Relaxed structures from a DFT study of Mg on Si's site in Si (Fd-3m)

They can include metastable forms, forms that only their symmetry keeps from distorting, and reference structures, such as a clean host or a free molecule. Many lattices were held, and may come from another functional. Learned potentials proposed many of the starting structures, and made any amorphous part.

A supercell with the defect (1 Mg and 215 Si atoms, charge -2), relaxed in r2SCAN:
216
Lattice="16.3327 0 0 0 0 16.3327 0 -16.3327 0" pbc="T T T"
Si 6.121 -15.653 0.681
Si 11.587 -15.655 0.676
Si 3.427 -12.906 0.668
Si 8.847 -12.93 0.681
Si 14.294 -12.948 0.677
Si 0.679 -10.212 0.681
Si 6.135 -10.198 0.682
Si 11.569 -10.208 0.681
Si 3.403 -7.486 0.682
Si 8.838 -7.495 0.681
Si 14.292 -7.482 0.679
Si 6.125 -4.764 0.681
Si 11.547 -4.786 0.667
Si 0.678 -4.746 0.676
Si 3.385 -2.039 0.677
Si 8.851 -2.04 0.679
Si 0.763 -15.57 0.769
Si 14.212 -2.12 0.76
Si 4.76 -14.29 2.042
Si 10.216 -14.298 2.033
Si 2.043 -11.573 2.042
Si 7.487 -11.569 2.042
Si 12.938 -11.575 2.034
Si 4.764 -8.846 2.042
Si 10.21 -8.846 2.042
Si 15.653 -8.846 2.04
Si 2.035 -6.117 2.033
Si 7.487 -6.123 2.042
Si 12.931 -6.119 2.04
Si 4.757 -3.395 2.034
Si 10.214 -3.402 2.04
Si 7.487 -0.68 2.04
Si 15.682 -14.266 2.066
Si 15.625 -3.422 2.061
Si 2.067 -0.651 2.066
Si 12.91 -0.708 2.061
Si 3.429 -15.664 3.43
Si 8.848 -15.651 3.403
Si 14.295 -15.655 3.385
Si 0.668 -12.904 3.43
Si 6.123 -12.931 3.402
Si 11.573 -12.934 3.399
Si 3.401 -10.209 3.402
Si 8.849 -10.209 3.403
Si 14.29 -10.208 3.403
Si 0.681 -7.485 3.403
Si 6.124 -7.484 3.403
Si 11.572 -7.483 3.4
Si 3.399 -4.76 3.399
Si 8.85 -4.761 3.4
Si 14.305 -4.786 3.425
Si 0.678 -2.037 3.385
Si 6.125 -2.042 3.403
Si 11.546 -2.028 3.425
Si 2.043 -14.29 4.76
Si 7.487 -14.29 4.763
Si 12.938 -14.298 4.756
Si 4.763 -11.57 4.763
Si 10.211 -11.571 4.76
Si 15.654 -11.547 4.784
Si 2.043 -8.846 4.763
Si 7.486 -8.846 4.763
Si 12.93 -8.846 4.762
Si 4.762 -6.121 4.76
Si 10.21 -6.122 4.761
Si 15.65 -6.143 4.782
Si 2.035 -3.394 4.756
Si 7.487 -3.403 4.762
Si 12.931 -3.402 4.758
Si 4.785 -0.678 4.784
Si 10.19 -0.683 4.782
Si 15.653 -0.679 4.755
Si 0.68 -15.653 6.122
Si 6.135 -15.65 6.136
Si 11.568 -15.651 6.124
Si 3.401 -12.932 6.125
Si 8.848 -12.929 6.123
Si 14.29 -12.93 6.125
Si 0.682 -10.198 6.136
Si 6.124 -10.209 6.124
Si 11.569 -10.209 6.123
Si 3.403 -7.484 6.124
Si 8.848 -7.484 6.124
Si 14.291 -7.495 6.133
Si 0.681 -4.764 6.124
Si 6.124 -4.764 6.123
Si 11.572 -4.761 6.122
Si 3.403 -2.042 6.125
Si 8.838 -2.042 6.134
Si 14.292 -2.04 6.121
Si 4.762 -14.29 7.487
Si 10.209 -14.289 7.485
Si 15.652 -14.292 7.486
Si 2.042 -11.57 7.487
Si 7.485 -11.57 7.486
Si 12.929 -11.569 7.485
Si 4.763 -8.847 7.486
Si 10.209 -8.846 7.485
Si 15.652 -8.846 7.485
Si 2.043 -6.124 7.485
Si 7.486 -6.124 7.485
Si 12.93 -6.123 7.485
Si 4.764 -3.403 7.485
Si 10.21 -3.403 7.485
Si 15.653 -3.401 7.485
Si 2.041 -0.68 7.486
Si 7.486 -0.681 7.485
Si 12.931 -0.68 7.485
Si 3.402 -15.653 8.85
Si 8.836 -15.65 8.837
Si 0.68 -12.931 8.849
Si 6.122 -12.93 8.849
Si 11.57 -12.931 8.848
Si 3.402 -10.21 8.849
Si 8.847 -10.209 8.847
Si 14.29 -10.198 8.837
Si 0.682 -7.497 8.837
Si 6.124 -7.486 8.848
Si 11.569 -7.484 8.848
Si 3.401 -4.763 8.848
Si 8.849 -4.764 8.848
Si 14.29 -4.764 8.847
Si 6.134 -2.043 8.837
Si 11.569 -2.042 8.847
Si 14.291 -15.653 8.851
Si 0.68 -2.042 8.851
Si 2.032 -14.301 10.217
Si 7.484 -14.291 10.21
Si 12.929 -14.29 10.211
Si 4.76 -11.573 10.212
Si 10.209 -11.57 10.209
Si 15.649 -11.549 10.188
Si 2.042 -8.848 10.209
Si 7.485 -8.847 10.209
Si 12.929 -8.846 10.208
Si 4.763 -6.124 10.209
Si 10.211 -6.121 10.21
Si 15.654 -6.145 10.186
Si 2.043 -3.403 10.211
Si 7.487 -3.403 10.208
Si 12.938 -3.395 10.214
Si 4.783 -0.684 10.189
Si 10.188 -0.678 10.187
Si 15.652 -0.681 10.215
Si 11.542 -15.664 11.543
Si 14.303 -12.905 11.544
Si 0.668 -4.791 11.543
Si 3.426 -2.03 11.545
Si 0.674 -15.658 11.589
Si 6.122 -15.653 11.57
Si 3.397 -12.936 11.575
Si 8.847 -12.932 11.571
Si 0.68 -10.21 11.57
Si 6.122 -10.21 11.569
Si 11.57 -10.209 11.57
Si 3.401 -7.486 11.571
Si 8.848 -7.484 11.568
Si 14.29 -7.486 11.569
Si 6.123 -4.763 11.57
Si 11.573 -4.76 11.573
Si 8.847 -2.042 11.569
Si 14.294 -2.038 11.587
Si 4.754 -14.301 12.94
Si 10.211 -14.29 12.929
Si 15.621 -14.27 12.909
Si 2.032 -11.578 12.94
Si 7.484 -11.57 12.929
Si 12.929 -11.573 12.929
Si 4.762 -8.848 12.929
Si 10.209 -8.846 12.929
Si 15.652 -8.847 12.931
Si 2.043 -6.122 12.929
Si 7.487 -6.124 12.929
Si 12.938 -6.117 12.937
Si 4.76 -3.403 12.929
Si 10.216 -3.394 12.937
Si 15.682 -3.426 12.905
Si 2.062 -0.712 12.91
Si 7.485 -0.681 12.931
Si 12.907 -0.65 12.905
Si 14.205 -15.57 14.209
Si 0.762 -2.13 14.21
Si 3.382 -15.659 14.298
Si 8.849 -15.653 14.292
Si 0.674 -12.95 14.297
Si 6.122 -12.931 14.292
Si 11.542 -12.904 14.303
Si 3.402 -10.21 14.292
Si 8.836 -10.198 14.289
Si 14.291 -10.212 14.292
Si 0.68 -7.483 14.292
Si 6.135 -7.497 14.289
Si 11.569 -7.485 14.29
Si 3.429 -4.791 14.303
Si 8.848 -4.764 14.29
Si 14.296 -4.746 14.294
Si 6.121 -2.042 14.292
Si 11.587 -2.037 14.294
Si 12.906 -14.266 15.622
Si 2.067 -3.427 15.622
Mg 15.659 -0.674 15.647
Si 2.062 -14.271 15.684
Si 7.485 -14.292 15.652
Si 15.652 -11.577 15.652
Si 4.783 -11.549 15.656
Si 10.188 -11.547 15.65
Si 2.041 -8.847 15.652
Si 7.487 -8.846 15.653
Si 12.932 -8.846 15.652
Si 4.786 -6.145 15.65
Si 10.19 -6.143 15.654
Si 15.653 -6.116 15.651
Si 7.487 -3.401 15.652
Si 12.911 -3.422 15.68
Si 4.756 -0.681 15.653
Si 10.217 -0.679 15.651
